Relaxed structures from a DFT study of In on Si's site at the Si core of the basal 30° Shockley partial in SiC (P63mc)

They can include metastable forms and reference structures, such as a clean host or a free molecule. Learned potentials proposed many of the starting structures, and made any amorphous part.

The defect in the dipole's cell (C448InSi447, charge -1), relaxed in r2SCAN:
896
Lattice="19.1785 -20.1684 -0.681 18.2296 20.1684 0.7312 0 0 12.3107" pbc="T T T"
Si 11.869 0.265 0.046
Si 20.818 -2.196 0.134
C 15.396 -0.329 0.087
C 17.265 -17.963 0.192
Si 20.831 -17.335 0.195
C 20.884 -15.449 0.248
C 20.898 -5.349 0.243
Si 19.106 -4.728 0.229
C 19.052 -2.83 0.159
C 24.433 -2.797 0.186
Si 15.492 -2.219 0.193
Si 26.209 -2.136 0.197
C 15.546 -15.437 0.285
Si 19.111 -14.811 0.26
C 19.136 -12.915 0.29
C 24.513 -12.926 0.315
Si 15.582 -12.29 0.324
Si 20.926 -12.289 0.292
C 15.589 -10.403 0.325
C 20.929 -10.394 0.303
Si 17.37 -9.775 0.302
Si 22.713 -9.765 0.324
C 17.359 -7.878 0.285
C 22.707 -7.859 0.318
Si 15.582 -7.261 0.299
Si 20.917 -7.244 0.285
C 15.561 -5.374 0.272
Si 13.782 -4.756 0.311
Si 24.474 -4.695 0.279
C 13.742 -2.862 0.275
Si 10.249 -2.318 0.336
C 13.798 -12.904 0.363
C 10.253 -10.39 0.427
C 26.293 -10.404 0.385
Si 12.033 -9.774 0.375
C 12.03 -7.891 0.356
Si 10.251 -7.285 0.417
Si 26.284 -7.213 0.393
C 10.248 -5.414 0.421
C 26.282 -5.298 0.359
Si 28.073 -9.769 0.451
C 28.069 -7.856 0.477
Si 8.478 -4.785 0.495
Si 29.896 -4.7 0.544
C 8.486 -2.907 0.535
C 31.674 -5.352 0.597
C 29.94 -2.802 0.604
Si 8.667 0.248 0.592
C 3.22 -2.848 0.666
Si 4.997 -2.222 0.65
Si 31.753 -2.194 0.69
C 5.073 -0.329 0.748
C 31.878 -0.3 0.837
Si 3.324 0.313 0.777
Si 35.419 0.317 0.838
Si 30.142 0.343 0.911
C 3.424 2.2 0.873
Si 7.05 2.788 0.938
C 8.85 2.113 0.989
C 30.199 2.24 1.025
Si 33.737 2.843 0.961
C 7.095 4.684 0.996
Si 5.304 5.34 0.965
Si 7.12 7.859 1.041
Si 28.479 2.971 1.141
Si 10.704 5.296 1.122
Si 32.014 5.373 1.069
C 10.704 7.211 1.124
C 28.486 4.827 1.162
Si 26.707 5.421 1.24
C 26.702 7.298 1.231
Si 12.48 7.852 1.206
Si 28.48 7.905 1.171
C 12.47 9.753 1.216
Si 24.925 10.399 1.227
C 24.928 12.28 1.223
Si 12.474 12.922 1.248
C 24.998 2.254 1.315
C 12.503 4.683 1.259
C 23.182 4.754 1.322
Si 16.079 5.349 1.328
Si 21.404 5.373 1.343
C 16.055 7.246 1.284
C 21.383 7.265 1.309
Si 17.83 7.876 1.304
Si 23.153 7.897 1.284
C 17.82 9.764 1.292
C 23.149 9.776 1.266
Si 14.251 10.389 1.262
Si 19.597 10.398 1.292
C 14.256 12.289 1.282
C 19.604 12.291 1.299
Si 17.828 12.914 1.308
Si 23.158 12.908 1.269
C 17.853 14.802 1.339
C 23.173 14.79 1.3
Si 16.081 15.435 1.339
Si 21.41 15.43 1.337
Si 25.074 0.354 1.437
C 14.343 2.19 1.423
C 19.707 2.218 1.428
Si 12.527 2.785 1.355
Si 17.919 2.837 1.427
Si 23.223 2.866 1.372
C 17.867 4.727 1.359
C 16.131 17.329 1.4
Si 17.921 17.96 1.417
C 23.343 -0.293 1.526
Si 19.807 0.322 1.535
C 17.999 19.851 1.496
C 18.059 -0.319 1.575
Si 14.453 0.298 1.601
C 19.926 -17.97 1.717
Si 18.164 -17.332 1.738
C 16.393 -2.844 1.732
C 21.731 -2.816 1.694
Si 18.15 -2.208 1.686
Si 23.502 -2.178 1.689
C 12.664 -0.352 1.694
C 18.21 -15.444 1.792
Si 16.443 -14.807 1.823
Si 21.788 -14.814 1.794
C 21.818 -12.916 1.798
Si 18.251 -12.294 1.839
Si 23.611 -12.299 1.849
C 18.258 -10.402 1.841
Si 20.04 -9.768 1.843
C 14.69 -7.879 1.846
C 20.029 -7.867 1.824
Si 18.247 -7.253 1.817
C 18.225 -5.362 1.78
C 23.583 -5.33 1.819
Si 16.441 -4.739 1.793
Si 21.783 -4.712 1.774
C 27.208 -2.72 1.816
Si 12.828 -2.235 1.807
C 16.463 -12.914 1.853
Si 12.913 -12.275 1.909
C 12.922 -10.397 1.904
C 23.611 -10.396 1.87
Si 14.7 -9.771 1.866
Si 25.394 -9.763 1.915
C 25.389 -7.847 1.921
Si 12.912 -7.266 1.883
Si 23.596 -7.23 1.863
C 12.892 -5.379 1.867
Si 11.113 -4.758 1.943
Si 27.192 -4.654 1.904
C 11.067 -2.832 1.95
Si 9.362 -9.774 1.974
C 9.36 -7.899 1.962
Si 7.589 -7.277 2.022
Si 28.967 -7.225 2.034
C 7.597 -5.402 2.045
C 28.977 -5.318 2.051
Si 5.838 -4.75 2.105
Si 7.665 -2.259 2.117
Si 29.052 -2.16 2.144
Si 32.582 -4.724 2.16
C 5.876 -2.858 2.163
C 32.632 -2.828 2.228
Si 2.347 -2.21 2.216
C 7.827 -0.369 2.195
Si 34.431 -2.204 2.266
C 2.419 -0.318 2.293
Si 0.664 0.314 2.315
Si 6.024 0.288 2.277
Si 27.636 0.551 2.347
C 34.518 -0.312 2.365
Si 32.761 0.327 2.402
C 6.126 2.173 2.445
Si 4.342 2.821 2.431
C 29.273 -0.294 2.455
C 32.841 2.216 2.495
C 4.396 4.713 2.487
Si 9.783 2.726 2.62
Si 31.09 2.86 2.565
C 9.798 4.643 2.625
C 31.119 4.748 2.612
Si 8.007 5.309 2.559
C 8.029 7.22 2.579
C 27.619 2.369 2.705
Si 29.366 5.418 2.693
C 29.366 7.296 2.7
Si 9.804 7.848 2.65
C 9.793 9.755 2.679
Si 11.572 10.392 2.746
Si 25.852 2.919 2.824
C 25.825 4.792 2.798
Si 13.399 5.329 2.8
Si 24.053 5.397 2.845
C 13.381 7.23 2.761
C 24.04 7.282 2.821
Si 15.158 7.865 2.811
Si 20.494 7.884 2.846
Si 25.815 7.903 2.777
C 15.147 9.758 2.807
C 20.486 9.77 2.83
C 25.813 9.777 2.758
Si 16.927 10.393 2.829
Si 22.262 10.402 2.809
C 11.573 12.3 2.772
C 16.933 12.289 2.842
C 22.268 12.289 2.811
Si 15.154 12.914 2.831
Si 20.496 12.914 2.839
C 11.611 2.135 2.897
C 22.356 2.232 2.93
C 15.195 4.713 2.868
C 20.528 4.737 2.894
Si 18.746 5.361 2.89
C 18.722 7.255 2.85
C 15.179 14.805 2.862
C 20.517 14.799 2.87
Si 18.749 15.434 2.888
C 18.795 17.326 2.946
C 26.055 -0.245 2.99
Si 22.446 0.337 3.046
C 17.039 2.207 2.976
Si 15.241 2.824 2.95
Si 20.577 2.848 2.953
C 15.404 -0.333 3.131
C 20.699 -0.308 3.093
Si 17.15 0.311 3.089
C 19.05 -2.828 3.239
Si 20.815 -2.196 3.213
C 17.264 -17.967 3.265
Si 20.832 -17.341 3.267
C 20.882 -15.465 3.314
Si 19.113 -14.817 3.339
Si 20.942 -12.303 3.343
C 15.561 -5.374 3.346
C 20.898 -5.339 3.317
Si 19.104 -4.724 3.308
C 13.742 -2.866 3.332
C 24.45 -2.781 3.261
Si 15.491 -2.221 3.258
Si 26.237 -2.116 3.28
Si 11.793 0.254 3.295
C 15.544 -15.439 3.358
C 13.786 -12.904 3.433
C 19.139 -12.92 3.371
C 24.544 -12.924 3.372
Si 15.563 -12.288 3.39
C 15.585 -10.402 3.396
C 20.931 -10.396 3.383
Si 17.369 -9.774 3.382
Si 22.711 -9.764 3.406
C 12.031 -7.892 3.433
C 17.357 -7.876 3.359
C 22.704 -7.855 3.398
Si 15.581 -7.261 3.375
Si 20.916 -7.23 3.358
C 26.284 -5.297 3.434
Si 13.782 -4.758 3.383
Si 24.48 -4.684 3.354
C 10.253 -10.389 3.504
C 26.296 -10.402 3.461
Si 12.035 -9.775 3.451
Si 28.073 -9.768 3.528
Si 10.252 -7.287 3.485
Si 26.287 -7.212 3.468
C 10.247 -5.417 3.491
C 28.071 -7.855 3.554
Si 8.476 -4.791 3.584
Si 29.894 -4.701 3.626
C 8.474 -2.919 3.645
Si 10.229 -2.317 3.597
C 31.673 -5.352 3.675
C 3.22 -2.847 3.737
C 29.936 -2.804 3.694
Si 4.999 -2.222 3.719
Si 31.748 -2.189 3.775
C 5.084 -0.33 3.792
Si 3.329 0.31 3.834
Si 8.595 0.261 3.841
C 31.859 -0.295 3.933
Si 35.421 0.317 3.914
C 3.428 2.195 3.947
Si 30.102 0.352 4.006
Si 7.039 2.801 4.024
Si 33.737 2.843 4.037
Si 5.308 5.343 4.043
C 8.816 2.135 4.085
C 30.203 2.239 4.109
C 7.091 4.691 4.074
Si 32.013 5.374 4.143
Si 7.132 7.859 4.109
C 10.22 -0.508 4.159
Si 28.474 2.928 4.228
C 28.483 4.803 4.244
Si 10.703 5.296 4.197
C 10.698 7.211 4.201
Si 28.483 7.907 4.249
C 12.508 4.688 4.33
Si 26.711 5.415 4.318
C 26.705 7.295 4.309
Si 12.477 7.851 4.284
C 12.469 9.752 4.294
C 23.149 9.776 4.343
Si 14.251 10.389 4.34
Si 24.926 10.4 4.304
C 24.928 12.281 4.299
Si 12.473 12.922 4.326
Si 23.159 12.908 4.345
C 24.998 2.263 4.389
Si 12.539 2.796 4.426
Si 23.224 2.867 4.447
C 17.866 4.725 4.437
C 23.181 4.755 4.399
Si 16.078 5.348 4.406
Si 21.405 5.374 4.42
C 16.055 7.245 4.362
C 21.383 7.265 4.387
Si 17.829 7.875 4.382
Si 23.153 7.897 4.361
C 17.819 9.764 4.37
Si 19.597 10.398 4.37
C 14.255 12.289 4.36
C 19.604 12.291 4.378
Si 17.828 12.914 4.386
C 17.853 14.802 4.418
C 23.174 14.791 4.373
Si 16.082 15.436 4.417
Si 21.41 15.43 4.412
Si 25.113 0.371 4.497
C 14.36 2.192 4.495
C 19.704 2.217 4.507
Si 17.916 2.836 4.506
C 16.133 17.33 4.478
Si 17.922 17.962 4.495
C 23.363 -0.285 4.587
Si 19.797 0.321 4.615
C 18.002 19.854 4.575
C 21.934 -12.996 4.715
C 18.041 -0.317 4.656
Si 14.538 0.298 4.663
C 19.932 -17.965 4.798
Si 18.162 -17.339 4.812
Si 21.808 -14.827 4.845
C 16.381 -2.837 4.811
C 21.734 -2.813 4.77
Si 18.143 -2.207 4.764
Si 23.506 -2.171 4.762
C 12.849 -0.367 4.751
C 18.201 -15.463 4.86
Si 16.439 -14.805 4.896
C 16.424 -12.912 4.908
Si 18.21 -12.303 4.909
Si 23.628 -12.308 4.899
C 18.257 -10.4 4.918
C 23.611 -10.395 4.948
Si 14.707 -9.779 4.944
Si 20.036 -9.724 4.914
C 14.703 -7.893 4.925
C 20.016 -7.83 4.883
Si 18.241 -7.238 4.89
Si 23.604 -7.216 4.936
C 12.926 -5.419 4.944
C 18.216 -5.35 4.858
C 23.587 -5.321 4.89
Si 16.433 -4.732 4.871
Si 21.784 -4.711 4.852
C 27.198 -2.73 4.897
Si 12.873 -2.261 4.881
Si 12.918 -12.275 4.988
C 12.925 -10.396 4.983
Si 25.391 -9.762 4.991
C 9.364 -7.891 5.04
C 25.393 -7.845 4.996
Si 12.93 -7.287 4.961
Si 11.154 -4.839 5.017
Si 27.188 -4.658 4.982
C 11.167 -3.01 5.019
Si 9.365 -9.771 5.053
Si 7.588 -7.279 5.101
Si 28.966 -7.226 5.112
C 7.589 -5.407 5.125
C 28.974 -5.322 5.13
Si 5.828 -4.757 5.183
Si 32.583 -4.725 5.237
C 5.843 -2.872 5.243
Si 7.602 -2.253 5.199
Si 29.022 -2.148 5.223
C 32.637 -2.831 5.303
Si 2.354 -2.21 5.293
Si 34.433 -2.203 5.343
C 7.617 -0.363 5.295
C 2.438 -0.317 5.37
C 34.526 -0.311 5.441
Si 0.675 0.317 5.394
Si 5.932 0.299 5.369
C 29.161 -0.263 5.516
Si 32.774 0.33 5.471
C 6.108 2.178 5.525
Si 4.34 2.823 5.51
C 32.846 2.218 5.573
Si 31.096 2.863 5.64
C 4.406 4.696 5.564
Si 8.006 5.309 5.637
Si 9.802 2.739 5.687
C 9.803 4.651 5.702
C 31.122 4.751 5.69
C 8.018 7.22 5.663
Si 9.797 7.847 5.731
C 27.59 2.373 5.778
Si 29.37 5.421 5.763
C 13.379 7.228 5.84
C 29.37 7.297 5.776
C 9.792 9.755 5.758
C 25.814 9.779 5.835
Si 11.571 10.391 5.824
C 10.246 -0.517 5.899
Si 25.837 2.929 5.899
C 15.192 4.713 5.949
C 25.82 4.799 5.877
Si 13.396 5.325 5.881
Si 24.05 5.401 5.922
C 18.723 7.255 5.928
C 24.04 7.285 5.898
Si 15.156 7.864 5.889
Si 20.494 7.884 5.924
Si 25.816 7.904 5.853
C 15.146 9.757 5.885
C 20.487 9.77 5.907
Si 16.927 10.393 5.907
Si 22.263 10.403 5.887
C 11.572 12.299 5.85
C 16.933 12.289 5.92
C 22.269 12.291 5.888
Si 15.154 12.913 5.908
Si 20.496 12.914 5.917
C 15.18 14.804 5.94
C 20.518 14.8 5.948
C 25.948 -0.282 6.046
C 11.641 2.153 5.956
C 22.36 2.232 6.007
Si 15.237 2.823 6.031
Si 20.579 2.848 6.03
C 20.529 4.737 5.971
Si 18.747 5.361 5.967
Si 18.75 15.435 5.966
C 18.798 17.328 6.024
Si 22.458 0.337 6.114
Si 27.59 0.555 6.141
C 17.036 2.208 6.058
C 15.395 -0.327 6.243
C 20.708 -0.307 6.166
Si 11.87 0.265 6.202
Si 17.146 0.313 6.187
C 17.266 -17.965 6.347
C 19.052 -2.827 6.314
C 24.433 -2.794 6.341
Si 15.49 -2.216 6.349
Si 20.818 -2.196 6.289
Si 20.834 -17.319 6.351
C 15.547 -15.436 6.441
C 20.885 -15.425 6.404
Si 19.074 -14.826 6.416
C 18.908 -12.995 6.447
In 20.919 -12.278 6.446
C 17.362 -7.872 6.44
Si 20.918 -7.244 6.44
C 15.56 -5.372 6.427
C 20.897 -5.344 6.398
Si 19.105 -4.724 6.385
Si 24.474 -4.691 6.435
C 13.741 -2.862 6.431
Si 26.209 -2.135 6.352
C 13.792 -12.904 6.519
C 24.506 -12.933 6.47
Si 15.575 -12.293 6.479
C 15.589 -10.404 6.48
C 26.291 -10.404 6.54
C 20.934 -10.148 6.459
Si 12.036 -9.775 6.531
Si 17.372 -9.772 6.458
Si 22.72 -9.719 6.48
C 12.031 -7.893 6.511
C 22.731 -7.818 6.474
Si 15.584 -7.26 6.454
Si 26.285 -7.212 6.548
C 26.282 -5.297 6.514
Si 13.781 -4.756 6.466
Si 10.25 -2.319 6.492
C 10.254 -10.391 6.582
Si 28.07 -9.77 6.607
C 28.07 -7.856 6.633
Si 10.253 -7.286 6.572
C 10.248 -5.414 6.576
Si 8.479 -4.786 6.651
Si 29.895 -4.7 6.699
C 8.487 -2.909 6.69
Si 8.669 0.246 6.747
C 31.674 -5.352 6.752
C 3.22 -2.848 6.821
C 29.94 -2.802 6.759
Si 4.997 -2.223 6.806
Si 31.753 -2.193 6.845
C 5.074 -0.331 6.904
Si 3.324 0.313 6.933
C 31.879 -0.299 6.992
Si 35.42 0.318 6.993
C 3.425 2.198 7.029
Si 30.142 0.344 7.066
C 8.853 2.111 7.145
Si 7.053 2.784 7.094
Si 33.74 2.845 7.117
Si 5.303 5.33 7.12
C 30.201 2.242 7.18
C 7.098 4.68 7.152
Si 32.015 5.375 7.224
Si 7.111 7.856 7.196
Si 28.48 2.972 7.297
C 28.488 4.827 7.318
Si 10.701 5.296 7.278
C 10.697 7.211 7.28
Si 28.484 7.904 7.327
C 12.502 4.683 7.414
Si 26.709 5.421 7.395
C 16.055 7.245 7.439
C 26.704 7.298 7.386
Si 12.476 7.852 7.362
Si 23.153 7.897 7.439
C 12.468 9.753 7.372
C 17.82 9.764 7.448
C 23.149 9.776 7.421
Si 14.25 10.389 7.417
Si 19.597 10.398 7.448
Si 24.926 10.399 7.383
C 14.255 12.289 7.437
C 24.928 12.28 7.378
Si 12.473 12.922 7.404
Si 23.158 12.908 7.425
C 24.998 2.254 7.47
Si 12.526 2.785 7.51
Si 23.224 2.866 7.527
C 17.867 4.727 7.514
C 23.182 4.754 7.477
Si 16.079 5.349 7.483
Si 21.404 5.373 7.498
C 21.384 7.265 7.465
Si 17.829 7.876 7.46
C 19.604 12.291 7.455
Si 17.828 12.914 7.464
C 17.853 14.802 7.495
C 23.174 14.79 7.456
Si 16.081 15.436 7.494
Si 21.41 15.43 7.492
Si 25.074 0.354 7.592
C 14.343 2.19 7.579
C 19.707 2.218 7.584
Si 17.919 2.838 7.583
C 16.132 17.33 7.556
Si 17.922 17.962 7.573
C 18.059 -0.318 7.731
C 23.343 -0.293 7.682
Si 19.807 0.322 7.691
C 18.001 19.854 7.651
Si 18.15 -2.208 7.842
Si 23.502 -2.178 7.846
C 12.664 -0.352 7.85
Si 14.453 0.299 7.756
C 19.929 -17.964 7.875
Si 18.162 -17.339 7.9
C 18.219 -5.351 7.936
Si 16.439 -4.734 7.947
Si 21.782 -4.712 7.931
C 16.391 -2.841 7.887
C 21.73 -2.815 7.851
C 18.202 -15.465 7.961
Si 16.44 -14.807 7.985
Si 21.812 -14.829 7.984
C 16.427 -12.914 8.033
Si 18.211 -12.304 7.993
Si 23.63 -12.307 8.036
C 18.258 -10.401 7.995
C 23.613 -10.394 8.025
Si 14.702 -9.773 8.022
Si 20.036 -9.723 7.999
C 14.692 -7.88 8.002
C 20.016 -7.829 8.002
Si 12.913 -7.267 8.038
Si 18.242 -7.238 7.977
Si 23.604 -7.215 8.019
C 12.893 -5.379 8.022
C 23.586 -5.319 7.98
C 27.207 -2.719 7.972
Si 12.828 -2.234 7.963
Si 12.918 -12.276 8.07
C 12.924 -10.398 8.062
Si 9.363 -9.775 8.13
Si 25.392 -9.762 8.071
C 9.361 -7.899 8.117
C 25.393 -7.844 8.078
Si 11.113 -4.759 8.099
Si 27.191 -4.654 8.06
C 11.067 -2.832 8.106
C 21.937 -13 8.177
Si 7.589 -7.277 8.177
Si 28.966 -7.225 8.189
C 7.597 -5.402 8.2
C 28.977 -5.318 8.207
Si 5.838 -4.751 8.26
Si 32.581 -4.724 8.315
C 5.876 -2.859 8.319
Si 7.666 -2.261 8.272
Si 29.052 -2.16 8.3
C 32.632 -2.828 8.383
Si 2.347 -2.21 8.371
Si 34.431 -2.203 8.422
C 7.83 -0.372 8.35
C 2.419 -0.318 8.449
Si 6.028 0.283 8.432
C 34.519 -0.311 8.522
Si 0.667 0.318 8.471
Si 27.636 0.551 8.502
C 29.274 -0.293 8.61
Si 32.762 0.328 8.558
C 6.132 2.165 8.601
Si 4.35 2.811 8.585
C 4.412 4.689 8.645
C 32.843 2.217 8.651
Si 31.092 2.861 8.721
Si 8.004 5.308 8.715
C 8.018 7.22 8.741
Si 9.783 2.726 8.775
C 9.797 4.644 8.781
C 31.121 4.749 8.77
Si 29.368 5.419 8.849
Si 9.797 7.848 8.808
C 9.791 9.755 8.835
C 27.619 2.37 8.86
C 13.38 7.23 8.916
C 29.369 7.296 8.859
Si 25.816 7.903 8.932
C 25.813 9.777 8.914
Si 11.571 10.391 8.901
C 11.572 12.299 8.928
Si 25.852 2.919 8.98
C 15.194 4.713 9.023
C 20.528 4.737 9.049
C 25.826 4.792 8.953
Si 13.398 5.329 8.955
Si 18.746 5.361 9.045
Si 24.054 5.398 9
C 18.722 7.255 9.005
C 24.041 7.282 8.976
Si 15.157 7.865 8.966
Si 20.494 7.884 9.001
C 15.147 9.758 8.962
C 20.486 9.77 8.985
Si 16.927 10.393 8.984
Si 22.262 10.402 8.964
C 16.933 12.289 8.998
C 22.268 12.289 8.966
Si 15.154 12.914 8.986
Si 20.496 12.914 8.994
C 15.179 14.805 9.018
C 20.517 14.799 9.025
Si 18.749 15.434 9.043
C 26.055 -0.245 9.145
C 11.61 2.135 9.053
C 17.039 2.207 9.131
C 22.356 2.232 9.085
Si 15.241 2.824 9.106
Si 20.577 2.849 9.108
C 18.795 17.326 9.101
C 20.699 -0.307 9.249
Si 17.15 0.312 9.245
Si 22.446 0.337 9.202
C 15.404 -0.332 9.288
C 17.264 -17.968 9.429
Si 20.832 -17.342 9.431
C 19.05 -2.828 9.395
C 24.45 -2.781 9.42
Si 15.491 -2.221 9.414
Si 20.815 -2.196 9.37
Si 26.237 -2.115 9.437
C 20.881 -15.466 9.493
C 15.544 -15.44 9.521
Si 19.113 -14.817 9.49
C 19.14 -12.92 9.52
Si 20.943 -12.303 9.55
C 20.931 -10.396 9.534
Si 17.369 -9.774 9.531
C 17.357 -7.876 9.518
C 22.705 -7.854 9.549
Si 15.581 -7.262 9.532
Si 20.916 -7.229 9.524
C 15.561 -5.374 9.501
C 20.898 -5.338 9.482
Si 13.783 -4.758 9.539
Si 19.105 -4.724 9.464
Si 24.481 -4.683 9.514
C 13.742 -2.866 9.488
Si 11.792 0.254 9.451
C 13.787 -12.905 9.604
C 24.544 -12.923 9.568
Si 15.564 -12.289 9.565
C 15.586 -10.403 9.558
C 26.296 -10.402 9.619
Si 12.035 -9.775 9.607
Si 22.712 -9.763 9.553
C 12.031 -7.892 9.589
Si 10.252 -7.287 9.64
Si 26.287 -7.212 9.625
C 10.247 -5.417 9.647
C 26.284 -5.297 9.591
C 10.253 -10.389 9.66
Si 28.074 -9.768 9.685
C 28.071 -7.854 9.711
Si 8.476 -4.791 9.74
C 31.673 -5.352 9.83
Si 29.894 -4.701 9.781
C 8.474 -2.919 9.802
C 29.936 -2.804 9.849
Si 10.229 -2.317 9.753
C 3.22 -2.847 9.893
Si 4.999 -2.223 9.875
Si 31.748 -2.189 9.93
C 5.083 -0.331 9.947
Si 3.329 0.31 9.99
Si 8.595 0.262 9.996
C 31.859 -0.295 10.089
Si 35.421 0.316 10.073
C 3.428 2.195 10.104
Si 30.102 0.352 10.161
C 8.816 2.136 10.242
Si 7.038 2.801 10.179
Si 33.737 2.843 10.196
C 7.091 4.691 10.233
Si 5.307 5.345 10.199
C 10.219 -0.508 10.315
C 30.203 2.239 10.264
Si 32.013 5.373 10.304
Si 7.131 7.86 10.284
Si 28.474 2.928 10.384
C 28.483 4.803 10.4
Si 10.703 5.296 10.352
C 10.698 7.211 10.356
Si 12.477 7.851 10.439
Si 28.483 7.907 10.406
C 12.469 9.752 10.449
C 24.998 2.263 10.544
C 12.508 4.688 10.486
Si 26.711 5.415 10.474
C 16.055 7.245 10.517
C 21.383 7.265 10.542
C 26.705 7.295 10.464
Si 17.829 7.875 10.537
Si 23.153 7.897 10.516
C 17.819 9.764 10.525
C 23.149 9.776 10.498
Si 14.251 10.389 10.495
Si 19.597 10.398 10.525
Si 24.926 10.4 10.459
C 14.255 12.289 10.515
C 19.604 12.291 10.533
C 24.928 12.281 10.454
Si 12.473 12.922 10.481
Si 17.828 12.914 10.542
Si 23.158 12.908 10.5
C 23.174 14.791 10.529
Si 12.539 2.796 10.581
Si 23.224 2.867 10.602
C 17.866 4.725 10.592
C 23.181 4.755 10.554
Si 16.078 5.348 10.561
Si 21.405 5.374 10.575
C 17.853 14.802 10.573
Si 16.082 15.436 10.572
Si 21.41 15.43 10.567
C 16.133 17.33 10.633
Si 17.922 17.961 10.65
C 23.363 -0.284 10.743
Si 25.113 0.371 10.653
C 14.359 2.191 10.651
C 19.704 2.217 10.662
Si 17.916 2.836 10.661
C 18.002 19.854 10.729
C 18.041 -0.317 10.811
Si 14.537 0.297 10.818
Si 19.797 0.322 10.77
C 21.736 -2.812 10.927
Si 18.143 -2.207 10.92
Si 23.507 -2.17 10.919
C 12.848 -0.367 10.906
C 19.929 -17.972 10.956
Si 18.165 -17.334 10.973
C 18.211 -15.445 11.028
Si 21.785 -14.81 11.033
Si 18.245 -7.253 11.05
C 18.222 -5.361 11.014
Si 16.437 -4.737 11.026
Si 21.786 -4.71 11.01
C 16.383 -2.84 10.966
Si 12.874 -2.262 11.036
Si 16.443 -14.807 11.057
C 16.463 -12.913 11.088
C 21.817 -12.913 11.092
Si 12.915 -12.274 11.149
Si 18.251 -12.294 11.063
Si 23.611 -12.298 11.087
C 12.923 -10.396 11.14
C 18.257 -10.401 11.072
C 23.612 -10.395 11.103
Si 14.705 -9.776 11.1
Si 20.04 -9.768 11.069
Si 25.394 -9.762 11.147
C 14.702 -7.892 11.081
C 20.028 -7.867 11.06
Si 12.929 -7.286 11.116
Si 23.597 -7.23 11.092
C 12.926 -5.418 11.1
C 23.585 -5.33 11.051
Si 27.189 -4.658 11.138
C 27.199 -2.73 11.053
Si 9.364 -9.771 11.208
C 9.363 -7.891 11.195
C 25.39 -7.846 11.153
Si 11.154 -4.838 11.173
C 11.167 -3.009 11.175
Si 7.587 -7.278 11.256
Si 28.967 -7.226 11.268
C 7.589 -5.406 11.28
C 28.975 -5.322 11.286
Si 5.828 -4.757 11.339
Si 32.583 -4.725 11.392
C 5.843 -2.872 11.398
Si 7.601 -2.251 11.354
Si 2.354 -2.211 11.449
Si 29.023 -2.148 11.379
C 32.636 -2.831 11.459
Si 34.433 -2.205 11.499
C 7.615 -0.358 11.45
C 2.437 -0.318 11.526
Si 0.672 0.312 11.55
Si 5.928 0.304 11.523
C 34.525 -0.313 11.597
Si 32.773 0.328 11.627
C 29.161 -0.263 11.671
C 6.102 2.187 11.68
C 32.844 2.216 11.729
Si 4.332 2.833 11.664
C 4.389 4.721 11.721
Si 9.802 2.74 11.843
Si 31.095 2.862 11.796
C 31.121 4.749 11.848
Si 8.008 5.31 11.793
C 8.028 7.221 11.825
C 27.59 2.373 11.933
C 9.804 4.651 11.859
Si 29.368 5.421 11.919
C 29.368 7.297 11.935
Si 9.804 7.848 11.889
C 9.793 9.755 11.914
C 25.82 4.799 12.032
Si 13.396 5.325 12.036
C 13.38 7.228 11.994
Si 15.157 7.864 12.044
Si 25.815 7.904 12.008
C 15.147 9.758 12.04
C 25.814 9.779 11.991
Si 11.572 10.392 11.979
Si 22.263 10.402 12.042
C 11.573 12.299 12.006
C 22.269 12.291 12.044
C 10.245 -0.516 12.055
C 11.641 2.154 12.112
Si 25.837 2.929 12.054
C 15.193 4.713 12.104
C 20.529 4.737 12.126
Si 18.747 5.361 12.123
Si 24.05 5.401 12.077
C 18.723 7.255 12.083
C 24.039 7.285 12.053
Si 20.494 7.884 12.079
C 20.487 9.77 12.063
Si 16.927 10.393 12.062
C 16.933 12.289 12.075
Si 15.154 12.913 12.064
Si 20.496 12.914 12.072
C 15.18 14.804 12.095
C 20.518 14.8 12.103
Si 18.75 15.435 12.121
C 25.948 -0.283 12.201
C 17.036 2.207 12.213
C 22.36 2.232 12.162
Si 15.237 2.823 12.187
Si 20.579 2.848 12.185
C 18.798 17.327 12.179
C 20.707 -0.307 12.321
Si 17.146 0.312 12.342
Si 22.457 0.338 12.269
Si 27.59 0.554 12.296
